Relaxed structures: P6222 TaGe2(10-10) on Pm-3m ScF3(110)

2 cells of TaGe2(10-10) on 3 of ScF3(110), with [0001] along [1-11]; the film is strained by +3.7% and −0.2% in the plane and −0.7% along its normal. The learned potential PET-MAD placed the film on the substrate, for up to three pairs of terminations. DFT then relaxed up to 6 Å on each side of the interface, with the rest of the substrate held and the rest of the film rigid, and the same atoms of each slab alone.

The interface (63 F, 36 Ge, 21 Sc and 18 Ta atoms), relaxed in r2SCAN+rVV10:
138
Lattice="4.0316 5.7015 0 -8.0631 5.7015 0 0 0 46.08" pbc="T T F"
F 0 0.717 6.716
F -4.032 6.419 6.716
F 0 6.419 6.716
Sc 0.005 0.013 8.404
F -6.043 5.467 8.433
F -2.011 5.467 8.433
F 2.02 5.467 8.433
Sc -4.026 5.714 8.404
Sc 0.005 5.714 8.404
F -4.032 4.084 9.635
F -0.001 4.084 9.635
F -4.032 9.786 9.635
F 0.001 1.382 9.809
F -4.03 7.084 9.809
F 0.001 7.084 9.809
Sc -4.029 2.854 11.195
F -2.013 2.85 11.22
Sc 0.003 2.854 11.195
F -6.045 8.552 11.22
Sc -4.029 8.555 11.195
F -2.013 8.552 11.22
F 0 1.425 12.611
F -4.032 4.276 12.611
F 0 4.276 12.611
F -4.032 7.127 12.611
F 0 7.127 12.611
F -4.032 9.978 12.611
Sc 0 0 14.037
F -6.047 5.702 14.037
Sc -4.032 5.702 14.037
F -2.016 5.702 14.037
Sc 0 5.702 14.037
F 2.016 5.702 14.037
F 0 1.425 15.462
F -4.032 4.276 15.462
F 0 4.276 15.462
F -4.032 7.127 15.462
F 0 7.127 15.462
F -4.032 9.978 15.462
Sc -4.032 2.851 16.888
F -2.016 2.851 16.888
Sc 0 2.851 16.888
F 2.016 2.851 16.888
Sc -4.032 8.552 16.888
F -2.016 8.552 16.888
F 0 1.425 18.313
F -4.032 4.276 18.313
F 0 4.276 18.313
F -4.032 7.127 18.313
F 0 7.127 18.313
F -4.032 9.978 18.313
Sc 0 0 19.738
F -6.047 5.702 19.738
Sc -4.032 5.702 19.738
F -2.016 5.702 19.738
Sc 0 5.702 19.738
F 2.016 5.702 19.738
F 0 1.425 21.164
F -4.032 4.276 21.164
F 0 4.276 21.164
F -4.032 7.127 21.164
F 0 7.127 21.164
F -4.032 9.978 21.164
F -2.015 2.851 22.411
Sc -4.012 2.84 22.57
Sc -0.019 2.861 22.57
Sc -4.031 8.553 22.629
F 2.009 2.989 22.653
F -2.009 8.415 22.653
F -0.037 1.257 23.745
F -3.991 4.445 23.746
F -0.353 4.19 24.078
F -4.24 7.145 24.09
F 0.355 7.213 24.078
F -3.823 9.959 24.091
F 1.88 5.074 25.073
F -1.878 6.333 25.072
Sc -3.717 5.623 25.314
Sc 3.721 5.781 25.315
Sc 0 5.702 25.351
F -1.409 1.689 25.988
F -2.615 4.017 25.988
F -5.373 4.676 25.97
F -6.718 6.728 25.969
Ta -2.013 2.852 27.617
Ta -6.045 5.703 27.665
Ge 0.201 4.293 27.922
Ge -3.807 7.091 27.918
Ge -0.195 7.111 27.921
Ge -4.251 10.017 27.918
Ge 0 1.444 28.763
Ge -4.026 4.26 28.763
Ta -1.709 5.468 29.519
Ta 1.715 5.937 29.519
Ta -5.715 8.308 29.49
Ta -2.342 8.8 29.489
Ge -2.013 2.852 30.32
Ge -6.045 5.703 30.348
Ge 0.293 4.05 30.87
Ge -3.736 6.897 30.869
Ge -0.288 7.355 30.869
Ge -4.322 10.209 30.869
Ta 0 1.428 31.639
Ta -4.026 4.276 31.639
Ge -1.653 5.479 32.321
Ge 1.658 5.925 32.318
Ge -5.682 8.327 32.308
Ge -2.376 8.779 32.305
Ge -2.013 2.85 33.012
Ge -6.045 5.7 33.012
Ta 0.336 4.041 33.757
Ta -3.696 6.892 33.757
Ta -0.33 7.367 33.752
Ta -4.362 10.218 33.752
Ge 0.002 1.429 34.536
Ge -4.029 4.279 34.536
Ge -1.703 5.488 35.185
Ge 1.702 5.926 35.178
Ge -5.735 8.339 35.185
Ge -2.329 8.777 35.178
Ta -2.012 2.852 35.823
Ta -6.043 5.703 35.823
Ge 0.359 4.014 36.566
Ge -3.672 6.865 36.566
Ge -0.36 7.4 36.566
Ge -4.392 10.251 36.566
Ge -0.002 1.43 37.408
Ge -4.034 4.281 37.408
Ta -1.651 5.389 37.936
Ta 1.649 6.022 37.93
Ta -5.683 8.24 37.936
Ta -2.382 8.873 37.93
Ge -2.024 2.856 38.701
Ge -6.055 5.707 38.701
Ge 0.498 3.896 39.298
Ge -3.534 6.747 39.298
Ge -0.509 7.527 39.309
Ge -4.541 10.378 39.309

The strained slab of P6222 TaGe2(10-10) alone (36 Ge and 18 Ta atoms), relaxed in r2SCAN+rVV10:
54
Lattice="4.0316 5.7015 0 -8.0631 5.7015 0 0 0 25.6" pbc="T T F"
Ta -2.014 2.86 7.024
Ta -6.047 5.709 7.022
Ge 0.197 4.248 7.164
Ge -3.836 7.097 7.163
Ge -0.187 7.165 7.16
Ge -4.218 10.014 7.159
Ge 0 1.429 7.968
Ge -4.033 4.28 7.966
Ta -1.712 5.483 8.728
Ta 1.715 5.929 8.733
Ta -5.743 8.336 8.727
Ta -2.318 8.779 8.732
Ge -2.016 2.857 9.603
Ge -6.047 5.707 9.602
Ge 0.29 4.056 10.099
Ge -3.741 6.907 10.099
Ge -0.29 7.355 10.099
Ge -4.322 10.205 10.1
Ta -0.002 1.429 10.883
Ta -4.033 4.28 10.883
Ge -1.659 5.488 11.558
Ge 1.657 5.923 11.556
Ge -5.691 8.339 11.559
Ge -2.374 8.774 11.556
Ge -2.016 2.854 12.264
Ge -6.047 5.705 12.264
Ta 0.333 4.045 13.009
Ta -3.699 6.896 13.009
Ta -0.333 7.371 13.004
Ta -4.365 10.222 13.004
Ge -0.001 1.433 13.789
Ge -4.032 4.283 13.789
Ge -1.706 5.492 14.437
Ge 1.699 5.93 14.43
Ge -5.738 8.343 14.437
Ge -2.332 8.781 14.43
Ta -2.015 2.856 15.075
Ta -6.046 5.707 15.075
Ge 0.356 4.018 15.818
Ge -3.675 6.869 15.818
Ge -0.363 7.404 15.819
Ge -4.395 10.255 15.819
Ge -0.005 1.434 16.661
Ge -4.036 4.285 16.661
Ta -1.654 5.393 17.188
Ta 1.646 6.026 17.182
Ta -5.685 8.244 17.188
Ta -2.385 8.877 17.182
Ge -2.027 2.861 17.953
Ge -6.058 5.711 17.953
Ge 0.495 3.901 18.55
Ge -3.537 6.751 18.55
Ge -0.512 7.531 18.561
Ge -4.544 10.382 18.561

The interface (63 F, 36 Ge, 21 Sc and 18 Ta atoms), relaxed in r2SCAN+rVV10:
138
Lattice="4.0316 5.7015 0 -8.0631 5.7015 0 0 0 48" pbc="T T F"
F 0 0.717 7.381
F -4.032 6.419 7.381
F 0 6.419 7.381
Sc 0.005 0.013 9.069
F -6.043 5.467 9.098
F -2.011 5.467 9.098
F 2.02 5.467 9.098
Sc -4.026 5.714 9.069
Sc 0.005 5.714 9.069
F -4.032 4.084 10.3
F -0.001 4.084 10.3
F -4.032 9.786 10.3
F 0.001 1.382 10.473
F -4.03 7.084 10.473
F 0.001 7.084 10.473
Sc -4.029 2.854 11.86
F -2.013 2.85 11.885
Sc 0.003 2.854 11.86
F -6.045 8.552 11.885
Sc -4.029 8.555 11.86
F -2.013 8.552 11.885
F 0 1.425 13.276
F -4.032 4.276 13.276
F 0 4.276 13.276
F -4.032 7.127 13.276
F 0 7.127 13.276
F -4.032 9.978 13.276
Sc 0 0 14.702
F -6.047 5.702 14.702
Sc -4.032 5.702 14.702
F -2.016 5.702 14.702
Sc 0 5.702 14.702
F 2.016 5.702 14.702
F 0 1.425 16.127
F -4.032 4.276 16.127
F 0 4.276 16.127
F -4.032 7.127 16.127
F 0 7.127 16.127
F -4.032 9.978 16.127
Sc -4.032 2.851 17.552
F -2.016 2.851 17.552
Sc 0 2.851 17.552
F 2.016 2.851 17.552
Sc -4.032 8.552 17.552
F -2.016 8.552 17.552
F 0 1.425 18.978
F -4.032 4.276 18.978
F 0 4.276 18.978
F -4.032 7.127 18.978
F 0 7.127 18.978
F -4.032 9.978 18.978
Sc 0 0 20.403
F -6.047 5.702 20.403
Sc -4.032 5.702 20.403
F -2.016 5.702 20.403
Sc 0 5.702 20.403
F 2.016 5.702 20.403
F 0 1.425 21.828
F -4.032 4.276 21.828
F 0 4.276 21.828
F -4.032 7.127 21.828
F 0 7.127 21.828
F -4.032 9.978 21.828
Sc 0.001 2.802 23.249
F -2.011 2.889 23.234
Sc -4.025 2.891 23.254
F -6.046 8.53 23.293
Sc -4.019 8.527 23.264
F -2 8.608 23.256
F -3.886 6.903 24.416
F -0.129 1.242 24.533
F 0.029 6.933 24.466
F -3.987 4.111 24.836
F 0.011 4.075 24.816
F -4.04 9.822 24.814
Sc 0.035 5.708 25.947
F -6.051 5.777 25.906
Sc -4.005 5.808 26.114
Sc -4.007 11.369 26.101
F 2.003 5.387 26.236
F -1.924 5.49 26.253
F -3.911 7.421 27.027
F -0.244 1.66 27.155
F 0.165 7.241 27.179
Ge -3.287 9.958 28.667
Ge -4.702 4.781 28.756
Ge -0.409 2.073 29.12
Ge 0.306 7.028 29.178
Ge 2.021 3.164 29.543
Ge -2.11 5.944 29.601
Ta -2.417 3.376 30.42
Ta 2.311 5.766 30.432
Ta -6.505 6.325 30.438
Ta -1.676 8.536 30.4
Ge -4.088 7.411 30.924
Ge -0.053 4.557 31.12
Ge -4.437 4.867 31.685
Ge -3.748 9.976 31.66
Ge -0.417 1.994 31.839
Ge 0.303 7.136 31.854
Ta 1.963 3.131 32.493
Ta -2.082 5.983 32.517
Ge -1.77 8.636 33.149
Ge -2.403 3.375 33.161
Ge 2.291 5.749 33.164
Ge -6.418 6.192 33.155
Ge -4.093 7.413 33.816
Ge -0.053 4.562 33.859
Ta -0.392 1.953 34.595
Ta -4.424 4.804 34.595
Ta 0.281 7.174 34.6
Ta -3.75 10.025 34.6
Ge 1.961 3.139 35.339
Ge -2.071 5.99 35.339
Ge -2.442 3.375 36.033
Ge 2.334 5.75 36.038
Ge -6.474 6.226 36.033
Ge -1.697 8.6 36.038
Ta -0.058 4.564 36.704
Ta -4.09 7.415 36.704
Ge -0.376 1.956 37.47
Ge -4.408 4.807 37.47
Ge 0.269 7.168 37.472
Ge -3.762 10.018 37.472
Ge 1.959 3.135 37.973
Ge -2.072 5.986 37.973
Ta -2.399 3.381 38.819
Ta 2.296 5.743 38.832
Ta -6.431 6.231 38.819
Ta -1.736 8.594 38.832
Ge -0.057 4.562 39.706
Ge -4.089 7.413 39.706
Ge -0.266 1.72 40.421
Ge -4.297 4.571 40.421
Ge 0.183 7.398 40.414
Ge -3.848 10.249 40.414
Ta 1.965 3.153 40.565
Ta -2.067 6.004 40.565

The strained slab of P6222 TaGe2(10-10) alone (36 Ge and 18 Ta atoms), relaxed in r2SCAN+rVV10:
54
Lattice="4.0316 5.7015 0 -8.0631 5.7015 0 0 0 25.6" pbc="T T F"
Ge -0.598 2.01 6.997
Ge -4.667 4.845 6.968
Ge 0.562 6.961 6.991
Ge -3.433 9.828 6.961
Ge 2.002 3.067 7.58
Ge -2.037 5.904 7.579
Ta -2.436 3.389 8.403
Ta 2.397 5.581 8.405
Ta -6.472 6.255 8.402
Ta -1.63 8.416 8.404
Ge -0.019 4.484 9.064
Ge -4.05 7.335 9.06
Ge -0.374 1.942 9.724
Ge -4.405 4.792 9.708
Ge 0.335 7.026 9.722
Ge -3.697 9.878 9.706
Ta 1.999 3.061 10.526
Ta -2.036 5.909 10.527
Ge -2.365 3.271 11.147
Ge 2.326 5.696 11.15
Ge -6.394 6.12 11.146
Ge -1.708 8.549 11.149
Ge -0.019 4.485 11.844
Ge -4.051 7.336 11.84
Ta -0.356 1.874 12.589
Ta -4.388 4.725 12.589
Ta 0.318 7.095 12.593
Ta -3.714 9.946 12.593
Ge 1.997 3.06 13.332
Ge -2.034 5.911 13.332
Ge -2.406 3.296 14.026
Ge 2.371 5.671 14.032
Ge -6.438 6.147 14.026
Ge -1.661 8.521 14.032
Ta -0.022 4.485 14.697
Ta -4.053 7.336 14.697
Ge -0.34 1.877 15.464
Ge -4.372 4.728 15.464
Ge 0.306 7.089 15.466
Ge -3.726 9.94 15.466
Ge 1.996 3.056 15.966
Ge -2.036 5.907 15.966
Ta -2.363 3.302 16.812
Ta 2.332 5.664 16.825
Ta -6.394 6.152 16.812
Ta -1.7 8.515 16.825
Ge -0.021 4.484 17.699
Ge -4.053 7.334 17.699
Ge -0.229 1.641 18.414
Ge -4.261 4.492 18.414
Ge 0.22 7.32 18.407
Ge -3.812 10.17 18.407
Ta 2.001 3.074 18.559
Ta -2.03 5.925 18.559
